Relaxed crystal structures

CaZn (Cmcm), relaxed in PBEsol:
{"group": "Cmcm", "cell": {"a": 4.136, "b": 11.165, "c": 4.373}, "sites": [["Ca", "4c", 0, 0.1461, 0.25], ["Zn", "4c", 0, 0.4379, 0.25]]}

RaZn2 (P6/mmm), relaxed in r2SCAN:
{"group": "P6/mmm", "cell": {"a": 4.677, "c": 4.768}, "sites": [["Ra", "1a", 0, 0, 0], ["Zn", "2d", "1/3", "2/3", 0.5]]}

Sr2CdZn3 (P-6m2), relaxed in PBEsol:
{"group": "P-6m2", "cell": {"a": 4.631, "c": 8.137}, "sites": [["Sr", "2g", 0, 0, 0.2429], ["Zn", "1c", "1/3", "2/3", 0], ["Zn", "1e", "2/3", "1/3", 0], ["Zn", "1d", "1/3", "2/3", 0.5], ["Cd", "1f", "2/3", "1/3", 0.5]]}

Sr2Zn3 (Immm), relaxed in PBEsol:
{"group": "Immm", "cell": {"a": 9.856, "b": 5.719, "c": 4.461}, "sites": [["Sr", "4f", 0.187, 0.5, 0], ["Zn", "2a", 0, 0, 0], ["Zn", "4h", 0, 0.2302, 0.5]]}

SrZn (P63/mmc), relaxed in r2SCAN:
{"group": "P6_3/mmc", "cell": {"a": 5.529, "c": 4.761}, "sites": [["Zn", "2a", 0, 0, 0], ["Sr", "2c", "1/3", "2/3", 0.25]]}

SrGa (P63/mmc), no spin, relaxed in r2SCAN:
{"group": "P6_3/mmc", "cell": {"a": 5.407, "c": 5.132}, "sites": [["Ga", "2a", 0, 0, 0], ["Sr", "2c", "1/3", "2/3", 0.25]]}

Sr2Zn3 (Cmcm), relaxed in PBEsol:
{"group": "Cmcm", "cell": {"a": 4.312, "b": 27.377, "c": 4.502}, "sites": [["Sr", "4c", 0, 0.4316, 0.25], ["Sr", "4c", 0, 0.7026, 0.25], ["Zn", "4c", 0, 0.023, 0.25], ["Zn", "4c", 0, 0.1158, 0.25], ["Zn", "4c", 0, 0.8369, 0.25]]}

Sr2MgZn3 (P-6m2), relaxed in r2SCAN:
{"group": "P-6m2", "cell": {"a": 4.684, "c": 8.543}, "sites": [["Sr", "2g", 0, 0, 0.2338], ["Zn", "1c", "1/3", "2/3", 0], ["Zn", "1e", "2/3", "1/3", 0], ["Zn", "1d", "1/3", "2/3", 0.5], ["Mg", "1f", "2/3", "1/3", 0.5]]}
